Relaxed crystal structures

Cs2PbO2 (P-1), relaxed in HSE06:
{"group": "P-1", "cell": {"a": 7.883, "b": 8.223, "c": 11.008, "alpha": 76.86, "beta": 71, "gamma": 61.71}, "sites": [["Cs", "2i", 0.002, 0.2423, 0.4957], ["Cs", "2i", 0.0173, 0.0486, 0.1709], ["Cs", "2i", 0.469, 0.9334, 0.8527], ["Cs", "2i", 0.4914, 0.4371, 0.821], ["Pb", "2i", 0.0428, 0.5576, 0.1179], ["Pb", "2i", 0.5008, 0.1912, 0.5257], ["O", "2i", 0.1854, 0.3219, 0.9928], ["O", "2i", 0.2117, 0.7065, 0.0186], ["O", "2i", 0.2895, 0.9173, 0.362], ["O", "2i", 0.337, 0.0173, 0.6178]]}

Pb2Sb2O7 (Ima2), relaxed in HSE06:
{"group": "Ima2", "cell": {"a": 10.463, "b": 7.91, "c": 7.494}, "sites": [["Pb", "4a", 0, 0, 0], ["Pb", "4b", 0.25, 0.2019, 0.2848], ["Sb", "4a", 0, 0, 0.5158], ["Sb", "4b", 0.25, 0.7475, 0.2637], ["O", "4b", 0.25, 0.6602, 0.5145], ["O", "8c", 0.089, 0.2123, 0.5072], ["O", "8c", 0.1155, 0.5785, 0.2152], ["O", "8c", 0.122, 0.5729, 0.8175]]}

Sr2Pb3O8 (C2/m), relaxed in HSE06:
{"group": "C2/m", "cell": {"a": 12.048, "b": 6.696, "c": 5.606, "beta": 110.86}, "sites": [["Sr", "4i", 0.2809, 0, 0.8419], ["Pb", "2a", 0, 0, 0], ["Pb", "4h", 0, 0.2612, 0.5], ["O", "4i", 0.1, 0, 0.4133], ["O", "4i", 0.3923, 0, 0.5491], ["O", "8j", 0.1073, 0.2178, 0.8955]]}

Pb5Bi2Te8 (P-3m1), relaxed in HSE06:
{"group": "P-3m1", "cell": {"a": 4.53, "c": 29.64}, "sites": [["Pb", "1a", 0, 0, 0], ["Pb", "2d", "1/3", "2/3", 0.1293], ["Pb", "2d", "1/3", "2/3", 0.7411], ["Bi", "2c", 0, 0, 0.3905], ["Te", "2c", 0, 0, 0.1938], ["Te", "2d", "1/3", "2/3", 0.3233], ["Te", "2d", "1/3", "2/3", 0.5552], ["Te", "2d", "1/3", "2/3", 0.9354]]}

Pb2CdTeO6 (C2/c), relaxed in HSE06:
{"group": "C2/c", "cell": {"a": 10.134, "b": 5.751, "c": 10.171, "beta": 107.24}, "sites": [["Pb", "8f", 0.1306, 0.2238, 0.6225], ["Cd", "4e", 0, 0.259, 0.25], ["Te", "4c", 0.25, 0.25, 0], ["O", "8f", 0.1005, 0.1989, 0.0789], ["O", "8f", 0.156, 0.0505, 0.8502], ["O", "8f", 0.1645, 0.477, 0.399]]}

Pb2CdTeO6 (P21/c), relaxed in HSE06:
{"group": "P2_1/n", "cell": {"a": 5.669, "b": 6.066, "c": 8.296, "beta": 89.98}, "sites": [["Te", "2a", 0, 0, 0], ["Cd", "2d", 0, 0, 0.5], ["Pb", "4e", 0.5046, 0.9503, 0.2321], ["O", "4e", 0.06, 0.0456, 0.227], ["O", "4e", 0.7198, 0.182, 0.0124], ["O", "4e", 0.1983, 0.2473, 0.9509]]}
